Relaxed structures: InAs0.875P0.125/InAs0.5P0.5 on InP(001)

Each layer is strained to the substrate's lattice, and an alloy is one quasirandom cell.

A superlattice of the two layers (As35In48P13), relaxed in r2SCAN:
96
Lattice="8.3226 0 0 0 8.3226 0 0 0 37.0386" pbc="T T T"
In 0.008 0 0.785
In 4.202 4.196 0.808
In 8.279 4.163 0.841
In 4.153 8.285 0.752
As 2.088 4.165 2.348
P 6.233 4.167 2.348
As 2.09 8.318 2.347
As 6.233 8.32 2.331
In 2.085 2.082 3.91
In 6.237 2.119 3.863
In 2.08 6.241 3.916
In 6.242 6.206 3.868
As 4.174 2.085 5.462
As 8.31 2.085 5.464
As 4.174 6.238 5.46
As 8.309 6.237 5.46
In 4.168 -0.001 7.024
In 4.162 4.162 7.031
In 8.321 4.168 7.04
In 8.316 8.316 7.034
As 2.087 4.173 8.603
As 6.236 4.173 8.604
As 2.087 8.311 8.603
As 6.236 8.311 8.605
In 6.241 2.08 10.149
In 2.082 2.085 10.158
In 2.124 6.236 10.201
In 6.201 6.242 10.192
As 4.168 2.088 11.722
As 8.316 2.09 11.72
P 4.169 6.233 11.724
As 8.317 6.233 11.719
In 4.167 8.281 13.23
In 4.201 4.2 13.263
In 8.282 4.163 13.303
In 8.318 8.322 13.271
As 2.09 4.165 14.806
P 6.231 4.167 14.805
As 2.092 8.319 14.812
As 6.232 8.319 14.829
In 6.24 2.135 16.34
In 6.241 6.19 16.344
In 2.081 2.083 16.374
In 2.082 6.24 16.377
As 4.168 2.1 17.927
As 8.315 2.099 17.935
As 4.168 6.224 17.93
As 8.315 6.223 17.926
In 4.171 0.002 19.469
In 0.039 4.171 19.533
In 4.125 4.161 19.521
In 8.313 8.314 19.481
P 2.087 4.171 21.038
As 2.086 8.315 21.037
As 6.237 4.17 21.056
As 6.235 8.312 21.058
In 2.082 2.128 22.544
In 6.243 2.081 22.606
In 2.117 6.196 22.578
In 6.202 6.24 22.641
As 0.021 2.097 24.143
As 4.142 2.095 24.142
As 0.018 6.226 24.136
P 4.14 6.224 24.124
In 4.113 8.271 25.628
In 0.002 4.165 25.731
In 4.158 4.21 25.677
In 0.051 8.32 25.683
P 2.097 4.177 27.174
P 6.224 4.179 27.172
P 2.1 8.306 27.177
As 6.226 8.307 27.172
In 2.126 2.082 28.619
In 6.194 2.127 28.668
In 2.084 6.24 28.667
In 6.24 6.197 28.716
As 0.016 2.095 30.164
P 4.142 2.096 30.163
P 0.018 6.225 30.159
P 4.144 6.228 30.162
In 4.154 8.322 31.607
In 0.052 4.21 31.704
In 4.112 4.164 31.654
In 0.005 8.272 31.657
P 2.1 4.181 33.207
As 6.226 4.179 33.187
As 2.097 8.306 33.214
As 6.223 8.303 33.191
In 2.083 2.131 34.703
In 6.241 2.082 34.727
In 2.133 6.194 34.761
In 6.19 6.239 34.784
As 0.004 2.1 36.283
As 4.158 2.097 36.287
As 0.003 6.224 36.283
P 4.159 6.222 36.307
